Relaxed crystal structures

MgAlNOF6 (Ima2), relaxed in r2SCAN+rVV10:
{"group": "Ima2", "cell": {"a": 7.122, "b": 9.861, "c": 6.991}, "sites": [["Mg", "4a", 0, 0, 0], ["Al", "4b", 0.25, 0.2488, 0.2523], ["N", "4b", 0.25, 0.7316, 0.844], ["O", "4b", 0.25, 0.6493, 0.9458], ["F", "4b", 0.25, 0.1955, 0.5034], ["F", "4b", 0.25, 0.5912, 0.5041], ["F", "8c", 0.0691, 0.1311, 0.8043], ["F", "8c", 0.0721, 0.126, 0.2025]]}

(NOF2)(BF4) (P1), relaxed in r2SCAN+rVV10:
{"group": "P1", "cell": {"a": 4.946, "b": 4.88, "c": 4.689, "alpha": 94.9, "beta": 111.41, "gamma": 98.26}, "sites": [["B", "1a", 0, 0, 0], ["F", "1a", -0.0239, 0.2529, 0.1511], ["F", "1a", -0.2085, -0.222, 0.0132], ["F", "1a", 0.2851, -0.0486, 0.1493], ["F", "1a", -0.0569, 0.0236, -0.3102], ["N", "1a", 0.4212, 0.4613, 0.5947], ["O", "1a", 0.4537, 0.2785, 0.7276], ["F", "1a", 0.5483, 0.5295, 0.4025], ["F", "1a", 0.2535, 0.643, 0.6097]]}

(NO)F·4HF (Cc), relaxed in r2SCAN+rVV10:
{"group": "Ia", "cell": {"a": 6.245, "b": 12.759, "c": 5.906, "beta": 89.16}, "sites": [["F", "4a", 0, 0.8751, 0], ["F", "4a", 0.1947, 0.9829, 0.2551], ["F", "4a", 0.7859, 0.9841, 0.7406], ["F", "4a", 0.7585, 0.7675, 0.2251], ["F", "4a", 0.2393, 0.7636, 0.7764], ["H", "4a", 0.1147, 0.9391, 0.1471], ["H", "4a", 0.8721, 0.9419, 0.8381], ["H", "4a", 0.8555, 0.8094, 0.1311], ["H", "4a", 0.1457, 0.8068, 0.8702], ["N", "4a", 0.9862, 0.3733, 0.8643], ["O", "4a", 0.0019, 0.3732, 0.0448]]}

(NO)(B2F7) (P1), relaxed in r2SCAN+rVV10:
{"group": "P1", "cell": {"a": 6.394, "b": 4.692, "c": 4.623, "alpha": 85.85, "beta": 83.98, "gamma": 73.18}, "sites": [["B", "1a", 0.2, 0.0356, 0], ["B", "1a", -0.2003, -0.0913, -0.0885], ["F", "1a", -0.0238, 0.0013, 0.0822], ["F", "1a", 0.2765, 0.0558, 0.2665], ["F", "1a", 0.1778, 0.2874, -0.1737], ["F", "1a", 0.3248, -0.2208, -0.1311], ["F", "1a", -0.2421, -0.3168, 0.085], ["F", "1a", -0.1017, -0.1615, -0.356], ["F", "1a", -0.3707, 0.1657, -0.0851], ["N", "1a", 0.3494, 0.5056, 0.4132], ["O", "1a", 0.5229, 0.4197, 0.4205]]}

(NO)(B2F7) (P1), relaxed in r2SCAN+rVV10:
{"group": "P1", "cell": {"a": 4.465, "b": 4.763, "c": 6.462, "alpha": 74.34, "beta": 73.56, "gamma": 89.07}, "sites": [["B", "1a", 0, 0, 0], ["B", "1a", 0.1068, 0.8865, 0.5871], ["N", "1a", 0.6023, 0.4858, 0.2714], ["O", "1a", 0.5899, 0.4198, 0.4454], ["F", "1a", 0.0797, 0.1245, 0.4186], ["F", "1a", 0.1041, 0.7371, 0.0975], ["F", "1a", 0.2158, 0.2251, 0.9103], ["F", "1a", 0.4031, 0.8744, 0.6092], ["F", "1a", 0.7197, 0.0537, 0.1378], ["F", "1a", 0.8939, 0.9401, 0.8039], ["F", "1a", 0.9951, 0.6296, 0.5742]]}

(NO)(B2F7) (P1), relaxed in r2SCAN+rVV10:
{"group": "P1", "cell": {"a": 6.582, "b": 4.755, "c": 4.436, "alpha": 87.43, "beta": 74.56, "gamma": 74.17}, "sites": [["B", "1a", 0.2, 0.0356, 0], ["B", "1a", -0.215, -0.0823, 0.0729], ["F", "1a", -0.0093, 0.007, 0.1929], ["F", "1a", 0.2317, 0.2913, 0.0865], ["F", "1a", 0.197, 0.0391, -0.3119], ["F", "1a", 0.3615, -0.2083, 0.0476], ["F", "1a", -0.3356, -0.1342, 0.3572], ["F", "1a", -0.1059, -0.3134, -0.1204], ["F", "1a", -0.3009, 0.1698, -0.0546], ["N", "1a", 0.3139, 0.526, 0.4936], ["O", "1a", 0.4806, 0.4393, 0.5006]]}

(NO)(B2F7) (P21), relaxed in r2SCAN+rVV10:
{"group": "P2_1", "cell": {"a": 6.493, "b": 9.056, "c": 4.793, "beta": 106.5}, "sites": [["B", "2a", 0.1246, 0, -0.0521], ["B", "2a", -0.2773, 0.0225, 0.0648], ["F", "2a", -0.0744, 0.0809, 0.0063], ["F", "2a", 0.1784, 0.0936, -0.2427], ["F", "2a", 0.0545, -0.1344, -0.1541], ["F", "2a", 0.2747, -0.0025, 0.2179], ["F", "2a", -0.3787, 0.1475, 0.1179], ["F", "2a", -0.2157, -0.0715, 0.2956], ["F", "2a", -0.3926, -0.0467, -0.1888], ["N", "2a", 0.3444, 0.2345, 0.4487], ["O", "2a", 0.5102, 0.2279, 0.569]]}
